Relaxed structures from a DFT study of an adlayer of atomic F on Si-terminated TaSi2(10-12)

They can include metastable forms and reference structures, such as a clean host or a free molecule. Learned potentials proposed many of the starting structures, and made any amorphous part.

A slab (F30Si60Ta27), relaxed in rev-vdW-DF2 with the first 45 atoms held:
117
Lattice="14.3049 0 0 -4.6427 10.6756 0 0 0 22.5" pbc="T T F"
Si 10.787 1.638 6
Si 6.519 2.264 6.038
Si -0.298 5.197 6
Si 9.74 5.822 6.038
Si 2.923 8.755 6
Si -1.344 9.381 6.038
Si 13.721 0.529 6.488
Si 2.636 4.087 6.488
Si 5.857 7.646 6.488
Ta 8.317 0.564 6.88
Si 4.068 1.101 6.86
Ta 11.538 4.123 6.88
Si 7.289 4.66 6.86
Ta 0.454 7.681 6.88
Si 10.509 8.218 6.86
Ta 0.257 3.004 7.31
Ta 3.478 6.563 7.31
Ta 6.698 10.121 7.31
Ta 1.67 0.107 7.74
Ta 4.891 3.665 7.74
Ta 8.112 7.224 7.74
Si 9.069 3.049 7.759
Si -2.015 6.607 7.759
Si 1.205 10.166 7.759
Si 12.182 1.921 8.132
Si 1.098 5.48 8.132
Si 4.319 9.038 8.132
Si 6.761 2.045 8.581
Si 2.493 2.671 8.62
Si 9.981 5.604 8.581
Si 5.714 6.229 8.62
Si -1.103 9.162 8.581
Si 8.935 9.788 8.62
Si 9.695 0.936 9.069
Si -1.389 4.494 9.069
Si 1.831 8.053 9.069
Si 0.042 1.508 9.442
Si 3.263 5.067 9.442
Si 6.483 8.625 9.442
Ta 4.291 0.971 9.461
Ta 7.512 4.53 9.461
Ta 10.733 8.088 9.461
Ta 10.536 3.411 9.891
Ta -0.548 6.97 9.891
Ta 2.672 10.528 9.891
Ta 11.922 0.475 10.241
Ta 0.84 4.067 10.329
Si 5.069 3.437 10.402
Si 8.282 6.972 10.401
Ta 4.067 7.64 10.355
Si -2.829 10.535 10.421
Si 8.207 2.318 10.678
Si 11.355 5.921 10.677
Si 0.335 9.467 10.694
Si 2.763 2.382 11.153
Si 12.745 2.982 11.211
Si 5.964 5.946 11.229
Si 9.138 9.498 11.24
Si 1.717 6.692 11.296
Si 4.895 10.167 11.255
Si 5.723 1.304 11.584
Si 8.906 4.847 11.589
Si -2.16 8.443 11.634
Si -0.924 5.291 11.807
Ta 0.149 1.322 12.114
Si 10.31 1.935 12.148
Ta 3.402 4.878 12.14
Ta 6.668 8.409 12.063
Si 2.366 9.202 12.096
Ta 3.487 0.183 12.442
Ta 6.719 3.718 12.438
Ta 9.938 7.26 12.462
Si 12.09 0.354 12.77
Ta 7.924 0.984 12.845
Ta 11.075 4.459 12.779
Ta 0.076 8.196 12.917
Si 1.544 3.281 13.03
Si 4.528 7.119 13.094
F -0.51 6.096 13.264
F 4.1 1.621 13.989
F 7.216 5.16 14.018
F 10.13 8.876 14.012
F 3.634 8.085 14.105
Si 5.914 9.694 14.082
Si -3.857 10.537 14.105
Si 4.138 3.342 14.231
F 8.961 6.711 14.248
Si 7.214 6.881 14.219
F 5.852 3.186 14.308
F 12.364 3.579 14.276
Si 2.215 5.766 14.33
F -2.19 10.371 14.332
Si -0.918 2.217 14.444
F 1.287 7.2 14.412
F 4.461 10.508 14.355
F 2.112 2.708 14.527
F 5.344 6.485 14.514
F 6.582 0.61 14.588
F 9.821 4.089 14.565
F -1.35 7.903 14.681
F 0.949 4.848 14.806
Si 8.797 2.741 14.881
Si -2.54 6.683 14.881
Si 0.939 9.95 14.911
F 12.319 1.291 15.229
F 0.378 0.02 15.64
F 6.316 9.572 15.614
F -0.098 2.741 15.7
F -1.682 5.634 15.725
F 2.992 5.974 15.704
F 9.823 1.883 15.755
F 4.041 3.503 15.811
F 7.251 7.091 15.801
F 1.94 9.163 15.869
F -0.101 10.585 15.94
F 7.851 3.397 15.987
F 10.861 7.37 16

A slab (F32Si60Ta27), relaxed in rev-vdW-DF2 with the first 45 atoms held:
119
Lattice="14.3049 0 0 -4.6427 10.6756 0 0 0 22.5" pbc="T T F"
Si 10.787 1.638 6
Si 6.519 2.264 6.038
Si -0.298 5.197 6
Si 9.74 5.822 6.038
Si 2.923 8.755 6
Si -1.344 9.381 6.038
Si 13.721 0.529 6.488
Si 2.636 4.087 6.488
Si 5.857 7.646 6.488
Ta 8.317 0.564 6.88
Si 4.068 1.101 6.86
Ta 11.538 4.123 6.88
Si 7.289 4.66 6.86
Ta 0.454 7.681 6.88
Si 10.509 8.218 6.86
Ta 0.257 3.004 7.31
Ta 3.478 6.563 7.31
Ta 6.698 10.121 7.31
Ta 1.67 0.107 7.74
Ta 4.891 3.665 7.74
Ta 8.112 7.224 7.74
Si 9.069 3.049 7.759
Si -2.015 6.607 7.759
Si 1.205 10.166 7.759
Si 12.182 1.921 8.132
Si 1.098 5.48 8.132
Si 4.319 9.038 8.132
Si 6.761 2.045 8.581
Si 2.493 2.671 8.62
Si 9.981 5.604 8.581
Si 5.714 6.229 8.62
Si -1.103 9.162 8.581
Si 8.935 9.788 8.62
Si 9.695 0.936 9.069
Si -1.389 4.494 9.069
Si 1.831 8.053 9.069
Si 0.042 1.508 9.442
Si 3.263 5.067 9.442
Si 6.483 8.625 9.442
Ta 4.291 0.971 9.461
Ta 7.512 4.53 9.461
Ta 10.733 8.088 9.461
Ta 10.536 3.411 9.891
Ta -0.548 6.97 9.891
Ta 2.672 10.528 9.891
Ta 11.926 0.506 10.299
Ta 0.833 4.079 10.313
Si 5.043 3.451 10.418
Si 8.26 6.988 10.421
Ta 4.072 7.652 10.354
Si -2.797 10.51 10.366
Si 8.187 2.328 10.672
Si 11.362 5.914 10.705
Si 0.31 9.476 10.694
Si 2.734 2.381 11.149
Si 9.164 9.496 11.141
Si 5.991 5.951 11.222
Si 12.749 2.979 11.275
Si 1.688 6.729 11.291
Si 4.92 10.215 11.291
Si 5.666 1.329 11.599
Si 8.908 4.848 11.603
Si -2.156 8.441 11.621
Ta 0.313 1.281 11.906
Si -0.917 5.265 11.854
Ta 3.276 4.854 12.14
Si 2.327 9.223 12.093
Si 10.303 1.949 12.163
Ta 6.653 8.486 12.162
Ta 3.429 0.196 12.45
Ta 6.709 3.701 12.467
Ta 9.924 7.279 12.451
Ta 7.863 0.983 12.83
Ta 11.059 4.483 12.848
Si 1.17 3.437 12.925
Ta 0.061 8.213 12.929
Si 4.438 7.055 12.96
Si 12.416 1.119 13.169
F -0.514 6.194 13.246
F 7.624 10.06 13.478
F -0.092 3.995 13.839
F 3.477 8.08 13.872
F 10.085 8.879 13.95
F 3.723 1.684 14.015
F 7.158 5.177 14.047
Si -3.919 10.57 13.988
Si 3.95 3.388 14.1
Si 7.213 6.897 14.19
F 5.623 3.209 14.324
F 8.944 6.732 14.263
F 5.272 6.471 14.355
F -2.293 10.357 14.367
F 4.22 10.526 14.417
F 6.438 0.705 14.547
F 1.232 7.15 14.485
F 9.555 4.258 14.553
Si 2.28 5.8 14.617
F -1.396 7.944 14.668
Si 5.426 9.353 14.705
Si 8.527 2.943 14.804
F 11.872 3.594 14.76
Si -2.484 6.641 14.911
Si 0.853 10.012 14.882
Si 12.546 2.16 15.326
F 0.125 0.059 15.469
F 9.568 1.975 15.536
F 1.322 4.9 15.523
F 6.452 10.278 15.524
F 3.57 3.501 15.646
F -0.31 2.56 15.821
F -1.516 5.721 15.787
F 3.256 6.332 15.756
F 7.154 7.15 15.767
F 1.893 9.238 15.806
F 4.775 8.576 15.927
F -0.181 10.626 15.93
F 7.632 3.461 16.016
F 10.856 7.3 15.998
F 11.797 1.861 16.679

A slab (F32Si60Ta27), relaxed in rev-vdW-DF2 with the first 45 atoms held:
119
Lattice="14.3049 0 0 -4.6427 10.6756 0 0 0 22.5" pbc="T T F"
Si 10.787 1.638 6
Si 6.519 2.264 6.038
Si -0.298 5.197 6
Si 9.74 5.822 6.038
Si 2.923 8.755 6
Si -1.344 9.381 6.038
Si 13.721 0.529 6.488
Si 2.636 4.087 6.488
Si 5.857 7.646 6.488
Ta 8.317 0.564 6.88
Si 4.068 1.101 6.86
Ta 11.538 4.123 6.88
Si 7.289 4.66 6.86
Ta 0.454 7.681 6.88
Si 10.509 8.218 6.86
Ta 0.257 3.004 7.31
Ta 3.478 6.563 7.31
Ta 6.698 10.121 7.31
Ta 1.67 0.107 7.74
Ta 4.891 3.665 7.74
Ta 8.112 7.224 7.74
Si 9.069 3.049 7.759
Si -2.015 6.607 7.759
Si 1.205 10.166 7.759
Si 12.182 1.921 8.132
Si 1.098 5.48 8.132
Si 4.319 9.038 8.132
Si 6.761 2.045 8.581
Si 2.493 2.671 8.62
Si 9.981 5.604 8.581
Si 5.714 6.229 8.62
Si -1.103 9.162 8.581
Si 8.935 9.788 8.62
Si 9.695 0.936 9.069
Si -1.389 4.494 9.069
Si 1.831 8.053 9.069
Si 0.042 1.508 9.442
Si 3.263 5.067 9.442
Si 6.483 8.625 9.442
Ta 4.291 0.971 9.461
Ta 7.512 4.53 9.461
Ta 10.733 8.088 9.461
Ta 10.536 3.411 9.891
Ta -0.548 6.97 9.891
Ta 2.672 10.528 9.891
Ta 11.924 0.513 10.3
Ta 0.834 4.069 10.319
Si 5.051 3.431 10.402
Si 8.263 6.997 10.409
Ta 4.062 7.656 10.365
Si -2.805 10.524 10.392
Si 8.197 2.324 10.676
Si 11.364 5.906 10.654
Si 0.324 9.473 10.704
Si 9.152 9.509 11.142
Si 2.73 2.387 11.172
Si 6 5.958 11.173
Si 12.758 2.985 11.257
Si 1.698 6.711 11.291
Si 4.922 10.205 11.302
Si 5.695 1.313 11.593
Si 8.891 4.86 11.576
Si -2.129 8.432 11.576
Si -0.93 5.275 11.816
Ta 0.303 1.313 11.93
Ta 3.333 4.87 12.112
Si 2.347 9.189 12.098
Si 10.315 1.938 12.163
Ta 6.64 8.474 12.234
Ta 6.702 3.722 12.418
Ta 9.955 7.249 12.404
Ta 3.455 0.192 12.473
Ta 11.034 4.505 12.792
Ta 7.894 0.983 12.852
Ta 0.015 8.186 12.92
Si 4.689 6.922 12.999
Si 1.408 3.286 13.101
Si 12.413 1.27 13.244
F -0.532 6.067 13.271
F 7.563 10.182 13.479
F 10.345 8.82 13.757
F 3.965 1.666 14.02
F 7.235 5.194 14.022
Si -3.99 10.534 14.06
F 5.758 3.24 14.212
Si 2.418 6.129 14.168
F 3.311 7.637 14.165
Si 4.003 3.389 14.28
F 9.001 6.782 14.273
Si 7.29 6.891 14.253
F -2.348 10.524 14.437
F 11.823 3.777 14.516
F 9.49 4.194 14.489
F 5.28 6.358 14.517
F 1.057 7.081 14.516
F 4.256 10.485 14.464
F 6.455 0.67 14.554
F -0.194 3.863 14.552
F -1.413 7.973 14.632
F 2.11 3.01 14.675
Si 8.722 2.732 14.826
Si 5.485 9.348 14.765
Si -2.532 6.69 14.912
Si 0.848 9.995 14.864
Si 13.109 2.639 15.177
F 9.579 10.191 15.434
F 9.913 1.986 15.594
F 6.497 10.244 15.618
F 0.11 1.835 15.713
F 2.604 5.659 15.674
F -1.567 5.797 15.82
F 7.229 7.109 15.833
F 1.882 9.173 15.758
F 4.131 3.53 15.86
F 4.782 8.527 15.933
F -0.171 10.572 15.943
F 7.737 3.176 16.001
F 10.833 7.394 15.989
F 12.456 2.903 16.601

A slab (F32Si60Ta27), relaxed in rev-vdW-DF2 with the first 45 atoms held:
119
Lattice="14.3049 0 0 -4.6427 10.6756 0 0 0 22.5" pbc="T T F"
Si 10.787 1.638 6
Si 6.519 2.264 6.038
Si -0.298 5.197 6
Si 9.74 5.822 6.038
Si 2.923 8.755 6
Si -1.344 9.381 6.038
Si 13.721 0.529 6.488
Si 2.636 4.087 6.488
Si 5.857 7.646 6.488
Ta 8.317 0.564 6.88
Si 4.068 1.101 6.86
Ta 11.538 4.123 6.88
Si 7.289 4.66 6.86
Ta 0.454 7.681 6.88
Si 10.509 8.218 6.86
Ta 0.257 3.004 7.31
Ta 3.478 6.563 7.31
Ta 6.698 10.121 7.31
Ta 1.67 0.107 7.74
Ta 4.891 3.665 7.74
Ta 8.112 7.224 7.74
Si 9.069 3.049 7.759
Si -2.015 6.607 7.759
Si 1.205 10.166 7.759
Si 12.182 1.921 8.132
Si 1.098 5.48 8.132
Si 4.319 9.038 8.132
Si 6.761 2.045 8.581
Si 2.493 2.671 8.62
Si 9.981 5.604 8.581
Si 5.714 6.229 8.62
Si -1.103 9.162 8.581
Si 8.935 9.788 8.62
Si 9.695 0.936 9.069
Si -1.389 4.494 9.069
Si 1.831 8.053 9.069
Si 0.042 1.508 9.442
Si 3.263 5.067 9.442
Si 6.483 8.625 9.442
Ta 4.291 0.971 9.461
Ta 7.512 4.53 9.461
Ta 10.733 8.088 9.461
Ta 10.536 3.411 9.891
Ta -0.548 6.97 9.891
Ta 2.672 10.528 9.891
Ta 11.932 0.516 10.303
Ta 0.834 4.087 10.319
Si 5.05 3.451 10.411
Si 8.257 6.991 10.408
Ta 4.072 7.659 10.353
Si -2.801 10.508 10.386
Si 8.183 2.33 10.679
Si 11.369 5.901 10.675
Si 0.306 9.475 10.703
Si 2.757 2.379 11.125
Si 9.155 9.491 11.123
Si 5.989 5.968 11.22
Si 12.753 2.978 11.259
Si 1.701 6.737 11.287
Si 4.92 10.232 11.309
Si 5.668 1.327 11.609
Si 8.894 4.853 11.584
Si -2.129 8.422 11.605
Ta 0.306 1.284 11.92
Si -0.915 5.267 11.858
Ta 3.333 4.887 12.13
Si 2.315 9.244 12.111
Si 10.296 1.942 12.165
Ta 6.665 8.507 12.168
Ta 9.941 7.252 12.412
Ta 3.427 0.188 12.47
Ta 6.696 3.724 12.458
Ta 11.036 4.488 12.829
Ta 7.872 1.012 12.858
Si 1.348 3.383 12.852
Ta 0.058 8.187 12.94
Si 4.487 7.123 12.972
Si 12.391 1.176 13.175
F -0.443 6.096 13.287
F 7.646 10.098 13.472
F 10.256 8.806 13.815
F 3.494 8.116 13.883
F 3.753 1.711 14.009
F 7.139 5.188 14.033
Si 4.003 3.411 14.108
Si -3.995 10.523 14.09
F -0.426 3.826 14.248
F 8.943 6.754 14.234
Si 7.218 6.907 14.194
F 5.667 3.212 14.337
F 5.269 6.502 14.375
F -2.352 10.451 14.436
F 9.425 4.252 14.512
F 1.251 7.174 14.482
F 4.232 10.565 14.461
F 6.414 0.705 14.552
F 11.67 3.607 14.581
Si 2.321 5.835 14.568
F -1.397 7.902 14.658
Si 5.478 9.43 14.734
Si 8.626 2.819 14.869
Si -2.513 6.613 14.908
Si 0.838 10.014 14.888
Si 13.126 2.558 15.03
F 0.317 1.938 15.385
F 1.345 4.878 15.394
F 9.589 10.264 15.492
F 6.488 10.392 15.526
F 3.61 3.533 15.648
F 9.769 2.035 15.662
F -1.575 5.69 15.811
F 3.242 6.346 15.76
F 7.175 7.14 15.773
F 1.88 9.241 15.811
F 4.845 8.624 15.946
F -0.203 10.617 15.933
F 7.64 3.292 16.03
F 10.829 7.305 15.973
F 12.63 2.67 16.532
